Relaxed point defects in AgAu2Sc3O6 (Cmcm)

Each is one defect in a periodic cell, named by the atoms that it adds and removes. Nearby atoms may have rearranged, and its site needn't be the most stable one. Unless it was free, the lattice is the bulk crystal's, which may come from another functional.

O in place of one Ag atom (Ag5Au12O37Sc18, charge +1), loosely relaxed in r2SCAN:
72
Lattice="-9.6595 0 0 -4.8297 8.3699 0 0 0 -12.2829" pbc="T T T"
Sc -11.209 2.806 -12.252
Sc -8.113 2.805 -12.255
Sc -9.662 0.075 -12.237
O -9.66 1.886 -11.345
O -6.446 1.903 -11.25
O -3.216 1.899 -11.25
O -4.829 4.675 -11.324
O -9.661 7.469 -11.311
O -11.291 4.709 -11.239
O -8.025 4.707 -11.236
O -12.86 7.471 -11.233
O -6.466 7.478 -11.23
Au -6.448 1.898 -9.228
Au -3.209 1.88 -9.229
Au -11.301 4.717 -9.22
Au -7.999 4.709 -9.22
Ag -4.823 4.671 -9.228
Au -12.8 7.375 -9.21
Au -6.519 7.418 -9.211
Ag -9.651 7.482 -9.222
O -9.623 0.872 -8.257
O -9.67 1.967 -7.277
O -3.198 1.847 -7.198
O -6.466 1.852 -7.199
O -11.307 4.653 -7.192
O -8.009 4.653 -7.195
O -12.78 7.354 -7.19
O -6.534 7.374 -7.194
O -4.831 4.642 -7.125
O -9.658 7.429 -7.128
Sc -4.829 8.362 -6.337
Sc -4.833 2.775 -6.22
Sc -9.663 5.567 -6.208
Sc -8.026 2.798 -6.115
Sc -1.641 2.796 -6.113
Sc -6.414 5.574 -6.107
Sc -3.251 5.571 -6.099
Sc -11.245 8.351 -6.119
Sc -8.077 8.352 -6.108
O -8.08 0.914 -5.166
O -1.583 0.915 -5.159
O -4.834 0.953 -5.18
O -9.662 3.694 -5.225
O -4.834 6.572 -5.209
O -6.439 3.689 -5.111
O -3.23 3.682 -5.112
O -11.258 6.481 -5.1
O -8.066 6.477 -5.102
Au -8.057 0.926 -3.108
Au -1.611 0.92 -3.105
Ag -4.838 0.971 -3.087
Ag -9.655 3.741 -3.1
Au -6.453 3.712 -3.071
Au -3.206 3.711 -3.072
Au -11.261 6.509 -3.071
Au -8.06 6.508 -3.072
Ag -4.827 6.605 -3.103
O -8.028 0.945 -1.064
O -1.638 0.945 -1.063
O -4.835 0.979 -0.995
O -6.462 3.748 -1.046
O -3.199 3.745 -1.045
O -9.662 3.798 -0.993
O -11.277 6.542 -1.043
O -8.042 6.541 -1.043
O -4.834 6.579 -0.998
Sc -6.418 0.042 -0.013
Sc -3.247 0.04 -0.021
Sc -4.832 2.827 -0.019
Sc -9.661 5.618 -0.001
Sc -6.409 5.617 -0.032
Sc -3.254 5.618 -0.039

O in place of one Ag atom (Ag5Au12O37Sc18, charge -1), loosely relaxed in r2SCAN:
72
Lattice="-9.6595 0 0 -4.8297 8.3699 0 0 0 -12.2829" pbc="T T T"
Sc -6.401 5.576 -12.217
Sc -11.24 8.369 -12.214
Sc -11.199 2.761 -12.044
O -9.432 1.712 -11.27
O -6.422 1.884 -11.267
O -8.025 4.637 -11.255
O -4.805 4.622 -11.316
O -12.873 7.415 -11.275
O -9.639 7.418 -11.303
O -6.422 7.455 -11.263
O -3.297 1.824 -11.232
O -11.287 4.751 -11.232
O -10.358 2.271 -10.253
Au -3.287 1.836 -9.185
Au -6.447 1.868 -9.226
Ag -4.795 4.618 -9.211
Au -11.288 4.738 -9.186
Au -8.031 4.655 -9.217
Au -12.875 7.446 -9.233
Ag -9.629 7.415 -9.202
Au -6.44 7.441 -9.223
O -6.445 1.869 -7.183
O -3.219 1.863 -7.151
O -11.282 4.665 -7.152
O -8.048 4.666 -7.182
O -12.868 7.437 -7.189
O -6.466 7.446 -7.187
O -9.666 1.848 -7.085
O -4.824 4.63 -7.107
O -9.651 7.419 -7.103
Sc -9.665 0.036 -6.202
Sc -6.423 0.001 -6.175
Sc -11.215 2.772 -6.179
Sc -8.113 2.774 -6.196
Sc -6.42 5.58 -6.161
Sc -3.24 0.002 -6.125
Sc -4.831 2.79 -6.119
Sc -9.661 5.572 -6.122
Sc -3.245 5.577 -6.124
O -4.842 0.934 -5.163
O -4.839 6.531 -5.186
O -8.024 0.912 -5.115
O -1.632 0.911 -5.082
O -9.657 3.746 -5.135
O -6.465 3.714 -5.12
O -3.206 3.71 -5.083
O -11.284 6.514 -5.105
O -8.034 6.5 -5.096
Au -8.028 0.923 -3.08
Ag -4.844 0.916 -3.077
Au -6.448 3.719 -3.092
Au -11.275 6.51 -3.073
Au -8.028 6.499 -3.061
Ag -4.843 6.498 -3.104
Au -1.624 0.928 -3.039
Ag -9.692 3.712 -3.028
Au -3.182 3.699 -3.04
O -6.421 3.74 -1.055
O -8.019 0.918 -1.036
O -4.839 0.919 -0.992
O -1.605 0.947 -0.988
O -3.144 3.677 -0.995
O -11.263 6.522 -1.042
O -8.017 6.49 -1.025
O -4.835 6.482 -1.012
O -9.668 3.705 -0.917
Sc -8.007 2.813 -0.066
Sc -4.815 8.308 -0.087
Sc -3.241 0.003 -0.012
Sc -4.797 2.78 -0.039
Sc -9.658 5.575 -0.009
Sc -3.22 5.555 -0.035

O in place of one Ag atom (Ag5Au12O37Sc18, charge -3), relaxed in r2SCAN:
72
Lattice="-9.6595 0 0 -4.8297 8.3699 0 0 0 -12.2829" pbc="T T T"
Sc -6.369 5.558 -12.259
Sc -11.21 8.353 -12.241
Sc -11.16 2.757 -11.601
O -9.607 7.412 -11.382
O -9.42 1.705 -11.33
O -3.379 1.7 -11.266
O -6.397 1.857 -11.287
O -7.994 4.644 -11.263
O -4.776 4.607 -11.337
O -11.232 4.915 -11.251
O -12.838 7.414 -11.293
O -6.421 7.424 -11.273
O -11.17 2.765 -9.692
Au -3.407 1.641 -9.178
Au -6.424 1.857 -9.242
Ag -4.788 4.614 -9.238
Au -8.021 4.651 -9.231
Au -11.186 4.959 -9.166
Au -12.851 7.434 -9.246
Ag -9.655 7.447 -9.235
Au -6.432 7.432 -9.239
O -6.448 1.873 -7.181
O -8.044 4.654 -7.185
O -12.878 7.433 -7.182
O -6.456 7.44 -7.192
O -9.647 1.837 -7.085
O -3.237 1.836 -7.119
O -4.808 4.621 -7.125
O -11.269 4.693 -7.112
O -9.644 7.413 -7.073
Sc -9.661 0.03 -6.201
Sc -11.213 2.769 -6.236
Sc -8.105 2.767 -6.192
Sc -6.411 5.57 -6.186
Sc -11.251 8.365 -6.21
Sc -3.238 0 -6.135
Sc -4.822 2.782 -6.129
Sc -9.661 5.569 -6.124
Sc -3.236 5.57 -6.123
O -4.854 0.93 -5.174
O -4.841 6.521 -5.187
O -8.02 0.906 -5.139
O -1.62 0.916 -5.091
O -9.657 3.727 -5.134
O -6.455 3.718 -5.13
O -3.198 3.701 -5.082
O -11.286 6.524 -5.121
O -8.009 6.485 -5.121
Au -8.001 0.905 -3.111
Ag -4.852 0.926 -3.111
Au -6.43 3.711 -3.095
Au -11.269 6.511 -3.102
Au -7.999 6.476 -3.094
Ag -4.831 6.511 -3.101
Au -1.6 0.924 -3.033
Ag -9.708 3.665 -3.009
Au -3.155 3.681 -3.018
O -7.957 0.879 -1.099
O -4.837 0.908 -1.058
O -6.409 3.715 -1.069
O -11.245 6.526 -1.095
O -7.969 6.456 -1.076
O -1.583 0.913 -1
O -3.121 3.667 -0.976
O -4.808 6.485 -1.023
O -9.661 3.701 -0.904
Sc -4.775 2.758 -0.073
Sc -12.848 5.552 -0.079
Sc -9.629 5.557 -0.062
Sc -8.039 8.36 -0.095
Sc -9.617 0.012 -0.027
Sc -8.067 2.744 -0.024

O in place of one Ag atom (Ag5Au12O37Sc18, charge -2, atomic moments summing to 0.9 μB), relaxed in r2SCAN:
72
Lattice="-9.6595 0 0 -4.8297 8.3699 0 0 0 -12.2829" pbc="T T T"
Sc -8.085 2.746 -12.275
Sc -6.366 5.553 -12.254
Sc -11.215 8.353 -12.239
Sc -11.197 2.777 -11.707
O -9.605 7.407 -11.369
O -9.501 1.747 -11.287
O -3.353 1.688 -11.266
O -6.402 1.857 -11.266
O -7.999 4.647 -11.26
O -4.772 4.601 -11.334
O -11.209 4.898 -11.253
O -12.844 7.415 -11.27
O -6.428 7.422 -11.27
O -1.758 2.905 -9.667
Au -3.41 1.584 -9.208
Au -6.427 1.86 -9.23
Au -8.001 4.646 -9.228
Ag -4.828 4.633 -9.233
Au -11.138 4.987 -9.199
Au -12.865 7.437 -9.234
Ag -9.651 7.445 -9.241
Au -6.421 7.417 -9.237
O -3.232 1.821 -7.158
O -6.429 1.871 -7.185
O -8.026 4.648 -7.186
O -11.252 4.702 -7.152
O -12.864 7.423 -7.188
O -6.439 7.434 -7.193
O -9.632 1.831 -7.101
O -4.793 4.615 -7.121
O -9.636 7.41 -7.109
Sc -11.2 2.764 -6.257
Sc -9.651 0.028 -6.193
Sc -8.096 2.764 -6.183
Sc -6.394 5.565 -6.181
Sc -11.239 8.362 -6.201
Sc -4.81 2.78 -6.116
Sc -9.645 5.565 -6.127
Sc -3.225 5.566 -6.11
Sc -8.055 8.363 -6.139
O -4.836 0.92 -5.179
O -4.825 6.518 -5.181
O -8.006 0.9 -5.128
O -1.615 0.92 -5.1
O -9.655 3.725 -5.145
O -6.442 3.709 -5.122
O -3.173 3.69 -5.087
O -11.266 6.517 -5.122
O -8.003 6.485 -5.127
Au -8.004 0.906 -3.093
Ag -4.846 0.92 -3.11
Au -6.429 3.7 -3.085
Au -11.264 6.509 -3.1
Au -7.994 6.473 -3.102
Ag -4.823 6.516 -3.092
Au -1.599 0.928 -3.04
Ag -9.707 3.662 -3.014
Au -3.137 3.672 -3.017
O -7.976 0.89 -1.067
O -6.424 3.701 -1.055
O -11.25 6.527 -1.087
O -7.963 6.452 -1.081
O -4.84 0.906 -1.047
O -1.586 0.931 -1
O -3.109 3.658 -0.962
O -4.806 6.499 -1.007
O -9.681 3.689 -0.9
Sc -4.789 2.756 -0.075
Sc -12.857 5.562 -0.076
Sc -9.62 5.561 -0.089
Sc -8.037 8.347 -0.115
Sc -9.632 0.024 -0.003

O in place of one Sc atom (Ag6Au12O37Sc17, charge -1, atomic moments summing to 1.9 μB), loosely relaxed in r2SCAN:
72
Lattice="-9.6595 0 0 -4.8297 8.3699 0 0 0 -12.2829" pbc="T T T"
Sc -11.294 8.339 -12.256
Sc -8.017 8.344 -12.266
Sc -9.652 5.552 -12.243
O -9.649 1.332 -11.938
O -11.294 4.635 -11.272
O -8.008 4.624 -11.277
O -4.82 4.609 -11.282
O -9.653 7.399 -11.316
O -6.473 1.866 -11.227
O -3.178 1.867 -11.227
O -12.665 7.302 -11.154
O -6.665 7.306 -11.152
O -9.665 2.436 -10.962
Au -11.29 4.646 -9.255
Au -8.026 4.623 -9.261
Ag -9.657 7.384 -9.252
Au -6.465 1.857 -9.218
Au -3.203 1.867 -9.22
Ag -4.832 4.623 -9.218
Au -12.79 7.357 -9.196
Au -6.502 7.39 -9.196
Ag -9.712 1.861 -9.044
O -6.447 1.841 -7.179
O -3.219 1.845 -7.181
O -11.288 4.617 -7.197
O -8.031 4.609 -7.202
O -12.879 7.401 -7.158
O -9.656 7.394 -7.156
O -6.431 7.41 -7.157
O -4.825 4.596 -7.122
O -9.659 1.788 -7.028
Sc -9.657 5.547 -6.185
Sc -6.416 5.543 -6.163
Sc -11.242 8.33 -6.172
Sc -8.074 8.333 -6.17
Sc -8.063 2.757 -6.123
Sc -4.834 2.75 -6.134
Sc -1.597 2.759 -6.133
Sc -3.242 5.544 -6.144
Sc -4.83 8.313 -6.103
O -8.02 0.874 -5.157
O -4.83 0.898 -5.166
O -1.644 0.883 -5.159
O -9.662 3.721 -5.188
O -4.831 6.468 -5.158
O -6.449 3.687 -5.111
O -3.214 3.68 -5.109
O -11.265 6.465 -5.133
O -8.045 6.465 -5.136
Au -1.817 0.96 -3.15
Au -7.888 0.925 -3.145
Ag -9.652 3.749 -3.102
Au -6.441 3.698 -3.062
Au -3.23 3.688 -3.064
Ag -4.809 6.443 -3.081
Au -11.251 6.477 -3.087
Au -8.04 6.483 -3.087
Ag -4.845 0.9 -3.031
O -7.687 1.016 -1.217
O -1.975 1.033 -1.222
O -4.827 6.321 -1.076
O -11.255 6.482 -1.075
O -8.049 6.484 -1.075
O -6.442 3.704 -1.046
O -3.213 3.702 -1.05
O -9.658 3.757 -1.039
O -4.834 0.93 -0.94
Sc -11.223 2.716 -0.102
Sc -8.09 2.716 -0.104
Sc -4.829 2.776 -0.014
Sc -6.365 5.645 -0.007
Sc -3.281 5.638 -0.026

O in place of one Sc atom (Ag6Au12O37Sc17, charge -3), loosely relaxed in r2SCAN:
72
Lattice="-9.6595 0 0 -4.8297 8.3699 0 0 0 -12.2829" pbc="T T T"
Sc -11.306 8.347 -12.278
Sc -9.66 5.549 -12.231
O -9.664 1.36 -11.934
O -11.303 4.635 -11.277
O -8.014 4.631 -11.281
O -4.829 4.608 -11.276
O -9.66 7.402 -11.331
O -6.475 1.866 -11.228
O -3.186 1.865 -11.229
O -12.668 7.309 -11.161
O -6.67 7.308 -11.156
O -9.66 2.465 -10.941
Au -11.288 4.626 -9.254
Au -8.025 4.627 -9.259
Ag -9.66 7.401 -9.264
Au -6.455 1.855 -9.217
Au -3.202 1.861 -9.218
Ag -4.826 4.614 -9.21
Au -12.815 7.383 -9.194
Au -6.502 7.383 -9.193
Ag -9.672 1.778 -9.05
O -6.437 1.847 -7.169
O -3.217 1.847 -7.171
O -11.286 4.615 -7.189
O -8.029 4.61 -7.191
O -9.655 7.395 -7.158
O -4.824 4.596 -7.11
O -12.884 7.403 -7.149
O -6.426 7.408 -7.149
O -9.653 1.79 -7.022
Sc -9.656 5.548 -6.192
Sc -6.416 5.544 -6.159
Sc -11.242 8.332 -6.181
Sc -8.07 8.334 -6.175
Sc -8.057 2.758 -6.126
Sc -4.826 2.752 -6.12
Sc -1.595 2.759 -6.137
Sc -3.236 5.545 -6.144
Sc -4.826 8.314 -6.093
O -8.016 0.876 -5.174
O -4.828 0.895 -5.177
O -1.636 0.881 -5.177
O -9.657 3.722 -5.193
O -4.83 6.466 -5.158
O -6.446 3.688 -5.115
O -3.206 3.685 -5.116
O -11.262 6.467 -5.144
O -8.048 6.466 -5.148
Au -7.898 0.932 -3.155
Au -1.755 0.937 -3.159
Ag -9.654 3.733 -3.1
Au -6.433 3.7 -3.057
Au -3.227 3.71 -3.059
Au -11.266 6.468 -3.089
Au -8.053 6.472 -3.091
Ag -4.833 6.482 -3.072
Ag -4.823 0.897 -3.033
O -7.661 1.032 -1.225
O -1.995 1.031 -1.228
O -4.835 6.326 -1.062
O -11.267 6.475 -1.071
O -8.058 6.473 -1.073
O -6.445 3.71 -1.037
O -3.218 3.706 -1.04
O -9.663 3.758 -1.034
O -4.831 0.935 -0.933
Sc -8.104 2.693 -0.099
Sc -1.565 2.696 -0.093
Sc -4.834 2.774 -0.027
Sc -6.374 5.641 0
Sc -3.29 5.64 -0.012
Sc -8.014 8.347 -0.007

O in place of one Sc atom (Ag6Au12O37Sc17, charge -5), relaxed in r2SCAN:
72
Lattice="-9.6595 0 0 -4.8297 8.3699 0 0 0 -12.2829" pbc="T T T"
Sc -1.597 2.736 -12.258
Sc -8.152 2.728 -12.095
Sc -6.435 5.621 -12.08
Sc -9.686 5.552 -12.016
O -12.713 7.321 -11.288
O -9.761 7.484 -11.309
O -6.457 1.819 -11.194
O -3.292 1.865 -11.209
O -11.388 4.627 -11.214
O -4.809 4.621 -11.239
O -9.772 1.986 -11.144
O -8.056 4.608 -11.063
O -6.752 7.404 -11.09
Au -12.806 7.399 -9.316
Au -6.458 1.86 -9.193
Au -3.252 1.884 -9.197
Au -11.319 4.646 -9.209
Ag -4.797 4.655 -9.187
Ag -9.719 7.497 -9.241
Ag -9.705 1.838 -9.149
Au -8.052 4.643 -9.062
Au -6.562 7.443 -9.141
O -12.878 7.461 -7.234
O -9.633 1.895 -7.074
O -6.459 1.933 -7.132
O -3.218 1.893 -7.139
O -11.25 4.68 -7.141
O -4.857 4.655 -7.08
O -9.63 7.42 -7.112
O -6.458 7.445 -7.102
O -8.034 4.672 -7.024
Sc -9.65 0.016 -6.176
Sc -6.421 0.017 -6.238
Sc -3.239 5.614 -6.176
Sc -3.236 0.017 -6.118
Sc -11.239 2.819 -6.14
Sc -4.833 2.817 -6.098
Sc -8.064 2.805 -5.994
Sc -9.664 5.611 -6.008
Sc -6.409 5.606 -6.022
O -8.028 0.883 -5.177
O -4.851 0.948 -5.186
O -11.314 6.561 -5.163
O -4.789 6.571 -5.195
O -1.606 0.947 -5.141
O -9.688 3.736 -5.11
O -3.203 3.751 -5.126
O -8.031 6.558 -5.052
O -6.414 3.74 -5.024
Ag -4.859 0.978 -3.075
Au -1.718 0.987 -3.085
Au -8.02 1.141 -3.143
Au -3.243 3.73 -3.066
Au -11.088 6.372 -3.121
Ag -4.948 6.775 -3.065
Au -8.042 6.51 -2.963
Ag -9.634 3.749 -2.948
Au -6.463 3.77 -2.926
O -12.808 7.373 -1.719
O -7.838 1.409 -1.195
O -1.904 1.052 -1.12
O -3.264 3.714 -1.055
O -5.167 6.063 -1.127
O -10.897 6.215 -1.109
O -4.901 0.955 -1.011
O -9.671 3.72 -0.857
O -6.534 3.746 -0.899
O -8.072 6.464 -0.94
Sc -3.337 5.776 -0.368
Sc -11.5 8.268 -0.381
Sc -4.908 2.808 -0.002
Sc -8.112 8.355 -0.009

O in place of one Sc atom (Ag6Au12O37Sc17, charge -2, atomic moments summing to 0.9 μB), loosely relaxed in r2SCAN:
72
Lattice="-9.6595 0 0 -4.8297 8.3699 0 0 0 -12.2829" pbc="T T T"
Sc -11.302 8.346 -12.261
Sc -8.02 8.345 -12.267
Sc -9.657 5.553 -12.236
O -9.659 1.347 -11.947
O -11.3 4.635 -11.278
O -8.014 4.629 -11.283
O -4.824 4.609 -11.283
O -9.659 7.402 -11.325
O -6.477 1.871 -11.23
O -3.184 1.869 -11.23
O -12.668 7.312 -11.157
O -6.669 7.306 -11.152
O -9.66 2.442 -10.952
Au -11.285 4.632 -9.256
Au -8.031 4.626 -9.262
Ag -9.659 7.396 -9.257
Au -6.459 1.857 -9.218
Au -3.201 1.864 -9.217
Ag -4.829 4.612 -9.215
Au -12.811 7.374 -9.193
Au -6.5 7.383 -9.191
Ag -9.685 1.789 -9.049
O -6.44 1.845 -7.174
O -3.215 1.844 -7.174
O -11.285 4.615 -7.194
O -8.029 4.609 -7.198
O -12.883 7.403 -7.151
O -9.654 7.393 -7.154
O -4.824 4.594 -7.116
O -6.428 7.41 -7.15
O -9.655 1.787 -7.023
Sc -9.655 5.546 -6.19
Sc -6.415 5.543 -6.165
Sc -11.24 8.332 -6.18
Sc -8.072 8.333 -6.174
Sc -8.06 2.758 -6.13
Sc -4.828 2.75 -6.13
Sc -1.595 2.76 -6.14
Sc -3.238 5.543 -6.149
Sc -4.827 8.313 -6.095
O -8.014 0.876 -5.163
O -4.829 0.896 -5.17
O -1.641 0.884 -5.161
O -9.658 3.72 -5.189
O -4.829 6.465 -5.159
O -6.447 3.687 -5.112
O -3.208 3.682 -5.109
O -11.265 6.466 -5.138
O -8.045 6.464 -5.139
Au -7.882 0.936 -3.149
Au -1.789 0.951 -3.149
Ag -9.657 3.745 -3.103
Au -6.442 3.697 -3.061
Au -3.232 3.694 -3.061
Au -11.263 6.476 -3.089
Au -8.051 6.475 -3.088
Ag -4.82 6.456 -3.079
Ag -4.832 0.892 -3.033
O -7.678 1.027 -1.22
O -1.977 1.03 -1.22
O -4.832 6.322 -1.071
O -11.262 6.482 -1.075
O -8.053 6.482 -1.074
O -6.443 3.707 -1.046
O -3.214 3.704 -1.046
O -9.662 3.761 -1.039
O -4.83 0.934 -0.939
Sc -11.225 2.715 -0.092
Sc -8.096 2.713 -0.103
Sc -4.832 2.774 -0.017
Sc -6.369 5.645 -0.003
Sc -3.286 5.645 -0.015

O in place of one Sc atom (Ag6Au12O37Sc17, charge -4, atomic moments summing to 0.9 μB), loosely relaxed in r2SCAN:
72
Lattice="-9.6595 0 0 -4.8297 8.3699 0 0 0 -12.2829" pbc="T T T"
Sc -1.588 2.729 -12.264
Sc -4.895 2.796 -12.269
Sc -8.152 2.721 -12.142
Sc -6.434 5.621 -12.082
Sc -9.67 5.546 -12.017
O -12.705 7.326 -11.285
O -9.748 7.477 -11.303
O -6.466 1.808 -11.209
O -3.275 1.865 -11.206
O -9.75 2.004 -11.162
O -11.382 4.632 -11.228
O -4.801 4.628 -11.244
O -8.051 4.593 -11.092
O -6.763 7.379 -11.077
Au -12.81 7.413 -9.301
Ag -9.705 1.846 -9.161
Au -6.464 1.857 -9.201
Au -3.244 1.889 -9.19
Au -11.323 4.652 -9.218
Ag -4.792 4.665 -9.182
Ag -9.716 7.515 -9.235
Au -8.047 4.64 -9.091
Au -6.569 7.437 -9.127
O -11.273 4.685 -7.151
O -12.872 7.462 -7.218
O -9.65 1.904 -7.081
O -6.463 1.925 -7.142
O -3.218 1.895 -7.133
O -8.023 4.677 -7.056
O -4.853 4.674 -7.074
O -9.641 7.449 -7.112
O -6.47 7.453 -7.091
Sc -9.658 0.026 -6.193
Sc -6.424 0.027 -6.199
Sc -3.243 0.027 -6.092
Sc -11.249 2.824 -6.123
Sc -4.839 2.824 -6.121
Sc -12.901 5.621 -6.146
Sc -9.663 5.614 -6.105
Sc -8.071 2.816 -6.025
Sc -6.414 5.613 -6.025
O -8.043 0.908 -5.174
O -4.856 0.966 -5.168
O -4.8 6.583 -5.171
O -1.603 0.953 -5.132
O -9.686 3.767 -5.123
O -3.214 3.755 -5.114
O -11.283 6.548 -5.132
O -8.06 6.544 -5.054
O -6.427 3.739 -5.038
Ag -4.85 0.992 -3.059
Au -1.713 0.98 -3.081
Au -8.015 1.15 -3.148
Au -3.254 3.733 -3.06
Au -11.062 6.402 -3.08
Ag -5.048 6.591 -3.073
Ag -9.641 3.737 -2.982
Au -8.063 6.496 -2.974
Au -6.458 3.766 -2.949
O -12.773 7.239 -1.835
O -7.858 1.306 -1.183
O -1.89 1.044 -1.117
O -5.127 6.222 -1.056
O -10.934 6.293 -1.069
O -4.891 0.95 -0.992
O -3.269 3.718 -1.048
O -8.077 6.456 -0.95
O -9.673 3.737 -0.897
O -6.505 3.746 -0.922
Sc -3.335 5.728 -0.279
Sc -11.449 8.286 -0.301
Sc -8.089 8.352 -0.003

O in place of one Au atom (Ag6Au11O37Sc18, charge -1), loosely relaxed in r2SCAN:
72
Lattice="-9.6595 0 0 -4.8297 8.3699 0 0 0 -12.2829" pbc="T T T"
Sc -8.024 2.763 -12.275
Sc -4.868 2.759 -12.256
Sc -8.071 8.369 -12.261
Sc -6.41 0.051 -12.247
O -6.447 1.868 -11.365
O -9.649 1.843 -11.338
O -11.267 4.649 -11.263
O -4.828 4.635 -11.315
O -8.035 4.659 -11.281
O -9.655 7.418 -11.307
O -6.434 7.438 -11.259
O -3.194 1.867 -11.245
O -12.868 7.441 -11.249
Ag -9.692 1.792 -9.247
Au -3.207 1.875 -9.21
Au -11.264 4.641 -9.223
Ag -4.825 4.657 -9.227
Au -8.054 4.75 -9.25
Ag -9.648 7.359 -9.204
Au -6.431 7.444 -9.223
Au -12.853 7.457 -9.217
O -7.138 2.368 -8.199
O -6.257 1.734 -7.182
O -3.191 1.885 -7.174
O -11.263 4.648 -7.182
O -8.061 4.772 -7.207
O -6.436 7.445 -7.186
O -12.853 7.458 -7.181
O -9.733 1.801 -7.14
O -4.829 4.616 -7.133
O -9.67 7.405 -7.102
Sc -8.023 2.768 -6.387
Sc -3.244 0 -6.212
Sc -6.422 5.579 -6.154
Sc -3.241 5.577 -6.213
Sc -9.661 0.008 -6.119
Sc -11.217 2.785 -6.126
Sc -4.788 2.807 -6.084
Sc -9.643 5.562 -6.105
Sc -11.245 8.318 -6.077
O -8.037 0.944 -5.154
O -4.815 0.936 -5.173
O -9.602 3.699 -5.216
O -6.471 3.704 -5.168
O -4.817 6.507 -5.187
O -1.64 0.908 -5.104
O -3.185 3.739 -5.106
O -11.3 6.465 -5.098
O -8.023 6.526 -5.106
Au -8.05 0.927 -3.112
Ag -4.797 0.926 -3.082
Au -1.627 0.91 -3.072
Ag -9.606 3.694 -3.114
Au -6.458 3.723 -3.122
Au -3.194 3.728 -3.067
Au -11.286 6.483 -3.062
Au -8.028 6.524 -3.074
Ag -4.815 6.501 -3.091
O -8.058 0.897 -1.077
O -6.441 3.747 -1.083
O -4.787 0.921 -0.998
O -1.622 0.914 -1.038
O -9.655 3.732 -1.013
O -3.206 3.713 -1.038
O -11.283 6.506 -1.035
O -8.029 6.514 -1.041
O -4.821 6.517 -0.994
Sc -11.234 2.79 -0.027
Sc -9.657 5.576 -0.035
Sc -6.409 5.572 -0.017
Sc -3.238 5.575 -0.004
Sc -14.477 8.368 -0.019

O in place of one Au atom (Ag6Au11O37Sc18, charge -3), loosely relaxed in r2SCAN:
72
Lattice="-9.6595 0 0 -4.8297 8.3699 0 0 0 -12.2829" pbc="T T T"
Sc -9.758 5.548 -12.194
Sc -4.928 8.348 -12.183
Sc -4.997 2.667 -11.66
O -6.814 1.668 -11.404
O -9.739 1.814 -11.367
O -8.122 4.597 -11.255
O -4.912 4.736 -11.314
O -12.943 7.364 -11.268
O -9.771 7.395 -11.305
O -6.55 7.369 -11.251
O -3.092 1.719 -11.202
O -11.388 4.612 -11.248
O -5.188 2.518 -9.686
Ag -9.981 8.358 -9.251
Ag -7.335 1.855 -9.179
Au -11.34 4.632 -9.222
Au -8.082 4.659 -9.227
Ag -4.773 4.777 -9.172
Au -12.897 7.407 -9.24
Au -6.514 7.392 -9.22
Au -2.899 1.787 -9.142
O -11.316 4.665 -7.184
O -8.031 4.661 -7.188
O -12.858 7.43 -7.198
O -6.482 7.424 -7.178
O -9.673 7.472 -7.151
O -9.643 1.882 -7.113
O -3.187 1.866 -7.105
O -6.479 1.872 -7.03
O -4.836 4.649 -7.046
Sc -9.674 0.039 -6.268
Sc -11.222 2.783 -6.173
Sc -9.675 5.609 -6.246
Sc -6.412 0.03 -6.135
Sc -3.262 0.007 -6.132
Sc -8.09 2.777 -6.12
Sc -4.861 2.781 -6.148
Sc -6.426 5.582 -6.114
Sc -3.259 5.574 -6.089
O -9.678 3.797 -5.178
O -4.842 6.568 -5.18
O -8.087 0.882 -5.134
O -4.819 0.935 -5.104
O -1.608 0.906 -5.125
O -6.459 3.747 -5.054
O -3.209 3.713 -5.069
O -11.271 6.502 -5.127
O -8.075 6.501 -5.117
Au -8.137 0.852 -3.123
Au -1.66 0.874 -3.09
Ag -9.742 3.781 -3.097
Au -11.31 6.465 -3.095
Au -8.112 6.496 -3.074
Ag -4.901 6.535 -3.097
Ag -4.85 1.03 -2.984
Au -6.476 3.704 -3.01
Au -3.267 3.687 -3.016
O -8.214 0.796 -1.128
O -1.707 0.838 -1.067
O -11.351 6.422 -1.072
O -3.304 3.635 -0.986
O -6.52 3.667 -0.986
O -9.781 3.758 -1.023
O -8.151 6.458 -1.042
O -4.93 6.508 -1.022
O -4.891 0.979 -0.876
Sc -8.201 2.701 -0.112
Sc -6.497 5.516 -0.054
Sc -3.358 5.5 -0.097
Sc -11.347 8.331 -0.1
Sc -1.657 2.721 -0.012
Sc -8.171 8.327 -0.004
